Relaxed point defects in Ag2CdSnS4 (Pm)

Each is one defect in a periodic cell, named by the atoms that it adds and removes. Nearby atoms may have rearranged, and its site needn't be the most stable one. Unless it was free, the lattice is the bulk crystal's, which may come from another functional.

One Cd vacancy (Ag12Cd5S24Sn6), relaxed in r2SCAN+rVV10:
47
Lattice="6.7039 0 7.1844 13.5114 0 -0.0685 0 11.9848 0" pbc="T T T"
Ag 13.35 0.41 0.036
Ag 13.35 3.583 0.036
S 4.211 4.067 -0.001
S 10.929 7.989 -0.017
Ag 13.522 7.989 0.038
S 4.211 11.911 -0.001
S 4.098 7.989 0.061
Ag 6.777 4.062 0.161
Ag 6.777 11.916 0.161
S 14.404 5.858 1.129
S 14.404 10.12 1.129
Sn 3.278 1.997 1.18
S 7.834 1.997 1.156
Sn 10.06 5.95 1.177
Sn 10.06 10.028 1.177
Sn 3.271 5.974 1.328
S 7.672 6.082 1.307
S 7.672 9.896 1.307
Sn 3.271 10.004 1.328
Sn 10.277 1.997 1.633
S 14.488 1.997 1.587
S 4.4 1.997 3.305
S 11.057 5.946 3.38
S 11.057 10.032 3.38
Cd 6.999 1.997 3.485
Cd 13.645 5.888 3.544
Cd 13.645 10.09 3.544
S 4.095 5.88 3.563
S 4.095 10.098 3.563
Cd 6.71 5.956 3.726
Cd 6.71 10.022 3.726
S 12.968 1.997 4.302
Ag 9.926 7.989 4.532
Ag 16.576 0.346 4.585
Ag 16.576 3.647 4.585
Ag 16.735 7.989 4.665
S 14.216 7.989 4.778
S 14.082 0.318 4.906
S 14.082 3.675 4.906
Ag 9.749 4.539 4.88
S 7.476 7.989 4.906
Ag 9.749 11.439 4.88
S 7.413 0.057 4.965
S 7.413 3.937 4.965
S 17.528 4.013 7.072
Ag 13.345 7.989 7.101
S 17.528 11.965 7.072

One S vacancy (Ag12Cd6S23Sn6), relaxed in r2SCAN+rVV10:
47
Lattice="6.7039 0 7.1844 13.5114 0 -0.0685 0 11.9848 0" pbc="T T T"
Ag 13.401 7.99 -0.068
S 4.045 0.013 0.041
S 4.045 3.982 0.041
Ag 6.531 4.019 -0.007
S 10.925 4.001 -0.005
S 4.149 7.99 0.02
Ag 6.679 7.99 0.048
S 10.888 7.99 -0.006
Ag 6.531 11.961 -0.007
S 10.925 11.978 -0.005
Ag 13.491 0.015 0.123
Ag 13.491 3.98 0.123
S 7.631 1.997 1.209
Sn 10.022 1.997 1.238
S 14.562 1.997 1.213
Sn 3.277 5.971 1.247
S 7.698 5.952 1.202
Sn 3.277 10.009 1.247
S 7.698 10.028 1.202
Sn 10.076 5.989 1.294
S 14.408 6.048 1.255
S 14.408 9.932 1.255
Sn 10.076 9.991 1.294
Sn 3.467 1.997 1.814
S 4.309 5.991 3.42
S 4.309 9.989 3.42
S 10.905 1.997 3.458
Cd 13.506 1.997 3.474
S 10.975 5.912 3.492
S 10.975 10.067 3.492
Cd 6.906 6.04 3.602
Cd 6.906 9.94 3.602
Cd 7.186 1.997 3.676
Cd 13.579 5.967 3.679
Cd 13.579 10.012 3.679
Ag 16.714 7.99 4.553
Ag 10.054 7.99 4.652
Ag 9.805 0.04 4.778
Ag 9.805 3.955 4.778
Ag 16.557 4.491 4.789
Ag 16.557 11.488 4.789
S 14.214 0.084 4.891
S 14.214 3.911 4.891
S 7.575 7.99 4.918
S 14.265 7.99 4.905
S 7.313 4.032 4.959
S 7.313 11.948 4.959

Pd in place of one Ag atom (Ag11Cd6PdS24Sn6, charge +1), relaxed in r2SCAN+rVV10:
48
Lattice="6.7039 0 7.1844 6.8074 0 -7.253 0 11.9848 0" pbc="T T T"
S 7.661 1.981 -6.002
S 7.781 9.941 -6.004
S 7.679 5.994 -5.937
S 4.276 5.953 -3.653
S 4.388 9.985 -3.683
S 4.241 2.045 -3.622
Cd 6.811 2.134 -3.598
Cd 6.991 10.1 -3.573
Cd 6.878 6.052 -3.502
Pd 9.816 11.56 -3.06
Ag 9.913 8.41 -2.855
Ag 10.027 3.931 -2.636
Ag 3.069 4.014 -2.463
Ag 3.291 8.011 -2.489
Ag 3.258 11.938 -2.528
S 7.701 0.171 -2.316
S 7.589 8.082 -2.255
S 7.577 4.045 -2.249
S 4.215 0.045 -0.007
Ag 6.793 0.044 0.002
S 10.818 0.034 0.017
Ag 6.641 3.976 0.033
Ag 13.348 4.021 0.022
S 4.197 7.943 0.04
S 10.841 7.978 0.014
Ag 13.328 7.963 0.01
S 4.108 3.964 0.141
S 10.823 3.981 0.052
Ag 6.734 8.016 0.082
Ag 13.298 11.923 0.072
Sn 3.358 10.007 1.203
S 7.632 5.98 1.287
Sn 10.017 5.993 1.346
S 7.727 10.023 1.298
Sn 10.115 10 1.313
Sn 3.225 1.937 1.355
S 7.609 2.022 1.366
Sn 10 1.995 1.367
Sn 3.247 5.998 1.362
S 4.53 10.081 3.345
S 4.113 6.095 3.599
S 3.982 1.656 3.671
Cd 6.736 5.995 3.675
Cd 6.675 1.884 3.753
Cd 7.161 9.959 3.764
S 7.314 3.951 4.924
S 7.545 7.902 5.003
S 7.535 0.003 5.064

Pd in place of one Ag atom (Ag11Cd6PdS24Sn6, charge +3), loosely relaxed in r2SCAN+rVV10:
48
Lattice="6.7039 0 7.1844 6.8074 0 -7.253 0 11.9848 0" pbc="T T T"
Ag 6.752 4.024 -7.172
S 7.716 1.956 -5.996
S 7.701 6.014 -5.96
S 7.689 10.049 -6.014
S 4.32 1.978 -3.678
S 4.278 10.005 -3.678
Cd 6.903 1.928 -3.584
S 4.25 5.99 -3.648
Cd 6.852 9.912 -3.617
Cd 6.839 5.931 -3.547
Ag 10.008 3.999 -2.576
Ag 9.98 8.011 -2.638
Ag 3.206 11.982 -2.557
Pd 10.071 0.052 -2.525
Ag 3.248 3.94 -2.471
Ag 3.221 7.989 -2.48
S 7.577 3.93 -2.29
S 7.563 7.96 -2.291
S 7.774 11.889 -2.304
S 10.79 0.007 -0.093
Ag 13.313 0.043 -0.081
S 4.209 0.001 0.022
Ag 6.769 0.021 -0.049
Ag 6.719 4.012 0.012
S 10.908 4.01 0.023
Ag 6.726 8.013 0.018
S 10.888 7.994 0.017
Ag 13.431 8.026 -0.002
S 4.168 3.989 0.066
S 4.164 8.006 0.07
Sn 3.301 1.971 1.307
S 7.655 1.996 1.269
Sn 10.052 2.017 1.294
Sn 3.283 5.99 1.324
S 7.647 5.991 1.258
Sn 10.042 6 1.313
Sn 3.274 10.015 1.299
S 7.62 9.993 1.283
Sn 10.021 9.977 1.29
S 4.225 6.011 3.546
S 4.165 1.942 3.607
S 4.077 10.138 3.63
Cd 6.806 2.001 3.676
Cd 6.832 5.978 3.674
Cd 6.755 9.989 3.69
S 7.5 0.001 4.927
S 7.477 8.006 4.935
S 7.505 3.983 4.95

Pd in place of one Ag atom (Ag11Cd6PdS24Sn6, charge -1), loosely relaxed in r2SCAN+rVV10:
48
Lattice="6.7039 0 7.1844 6.8074 0 -7.253 0 11.9848 0" pbc="T T T"
S 7.75 2.03 -6.043
S 7.687 5.968 -5.959
S 7.606 9.912 -6.029
S 4.321 2.115 -3.714
S 4.306 6.005 -3.697
S 4.249 10.013 -3.702
Cd 6.932 2.006 -3.626
Cd 6.85 10.018 -3.59
Cd 6.924 5.965 -3.528
Pd 9.905 11.227 -3.145
Ag 10.049 3.739 -2.772
Ag 3.108 4.089 -2.487
Ag 9.809 8.268 -2.496
S 7.748 0.017 -2.399
Ag 3.383 0.113 -2.45
Ag 3.357 7.973 -2.351
S 7.608 3.964 -2.275
S 7.398 8.008 -2.232
Ag 6.773 0.025 -0.103
Ag 13.34 4.01 -0.054
Ag 13.355 7.91 -0.075
S 4.2 0.085 0.047
S 10.828 0.052 -0.033
Ag 6.66 4.019 0.016
S 10.809 4.023 0.004
S 4.135 4.175 0.019
S 10.848 7.978 0.011
Ag 13.353 11.972 0.017
Ag 6.546 8.083 0.119
S 4.041 8.174 0.154
S 7.63 2.014 1.289
Sn 10.017 2.017 1.311
Sn 3.338 2.08 1.271
S 7.621 6.047 1.252
Sn 10.003 6.007 1.331
Sn 3.264 6.133 1.327
S 7.7 10.048 1.289
Sn 10.078 10.028 1.264
Sn 3.184 10.253 1.606
S 4.07 1.574 3.51
S 4.636 9.61 3.507
S 4.066 5.979 3.581
Cd 6.655 5.993 3.63
Cd 6.626 1.911 3.665
Cd 7.177 10.021 3.804
S 7.357 3.961 4.854
S 7.577 7.876 4.929
S 7.617 0.096 5.015

Pd in place of one Ag atom (Ag11Cd6PdS24Sn6, atomic moments summing to 0.8 μB), relaxed in r2SCAN+rVV10:
48
Lattice="6.7039 0 7.1844 6.8074 0 -7.253 0 11.9848 0" pbc="T T T"
S 7.704 2.013 -6.054
S 7.699 9.902 -6.027
S 7.679 5.963 -5.949
S 4.277 2.085 -3.657
S 4.29 5.991 -3.682
S 4.275 9.997 -3.684
Cd 6.868 2.086 -3.637
Cd 6.866 10.041 -3.604
Cd 6.902 6.02 -3.514
Pd 9.866 11.433 -3.204
Ag 10 3.83 -2.741
Ag 9.88 8.322 -2.641
Ag 3.1 4.07 -2.464
Ag 3.312 0.065 -2.45
S 7.708 0.086 -2.427
Ag 3.316 7.979 -2.39
S 7.57 4.008 -2.267
S 7.496 8.056 -2.25
Ag 6.834 0.015 -0.104
S 4.222 0.043 0.033
S 10.83 0.052 -0.009
Ag 6.665 4 0.034
S 10.807 3.994 0.029
Ag 13.327 4.022 -0.047
Ag 13.331 7.907 -0.032
S 10.838 7.988 0.01
S 4.126 4.042 0.076
S 4.096 8.062 0.107
Ag 6.605 8.05 0.082
Ag 13.321 11.93 0.066
Sn 3.276 2.001 1.302
S 7.622 1.999 1.302
Sn 10.011 2.004 1.348
S 7.627 6.026 1.255
Sn 10.008 5.998 1.332
Sn 3.252 6.057 1.345
S 7.705 10.025 1.282
Sn 10.087 10.028 1.283
Sn 3.272 10.141 1.448
S 4.611 9.824 3.438
S 4.06 1.649 3.562
S 4.099 6.02 3.577
Cd 6.695 5.99 3.634
Cd 6.687 1.898 3.689
Cd 7.222 9.989 3.777
S 7.346 3.957 4.873
S 7.559 0.048 5.05
S 7.542 7.882 4.964

Pd in place of one Ag atom (Ag11Cd6PdS24Sn6, charge +2, atomic moments summing to 0.8 μB), relaxed in r2SCAN+rVV10:
48
Lattice="6.7039 0 7.1844 6.8074 0 -7.253 0 11.9848 0" pbc="T T T"
Ag 6.738 4.022 -7.168
S 7.708 1.966 -5.994
S 7.699 6.014 -5.955
S 7.7 10.051 -6.004
S 4.318 1.984 -3.702
S 4.256 5.991 -3.664
S 4.298 10.003 -3.692
Cd 6.898 1.955 -3.583
Cd 6.872 9.947 -3.602
Cd 6.842 5.951 -3.539
Ag 10.002 3.977 -2.601
Ag 9.977 7.993 -2.644
Pd 10.102 0.017 -2.527
Ag 3.243 3.942 -2.486
Ag 3.223 7.995 -2.491
Ag 3.225 11.981 -2.545
S 7.567 3.952 -2.283
S 7.553 7.979 -2.288
S 7.76 11.941 -2.308
Ag 13.305 0.039 -0.057
S 10.785 11.974 -0.069
S 4.202 0.005 0.029
Ag 6.771 0.027 -0.036
Ag 6.709 4.016 0.023
S 10.894 4.003 0.015
Ag 6.717 8.014 0.024
S 10.88 7.987 0.017
Ag 13.424 8.03 0.011
S 4.154 3.995 0.06
S 4.154 8.005 0.068
Sn 3.287 1.977 1.295
S 7.649 2.005 1.278
Sn 10.043 2.009 1.288
Sn 3.277 5.995 1.323
S 7.65 5.996 1.264
Sn 10.039 5.992 1.309
Sn 3.279 10.017 1.301
S 7.629 9.994 1.282
Sn 10.025 9.967 1.298
S 4.23 5.997 3.531
S 4.159 1.917 3.571
S 4.13 10.103 3.593
Cd 6.8 1.983 3.686
Cd 6.836 5.978 3.683
Cd 6.781 9.989 3.693
S 7.477 7.998 4.947
S 7.508 11.98 4.947
S 7.494 3.976 4.951
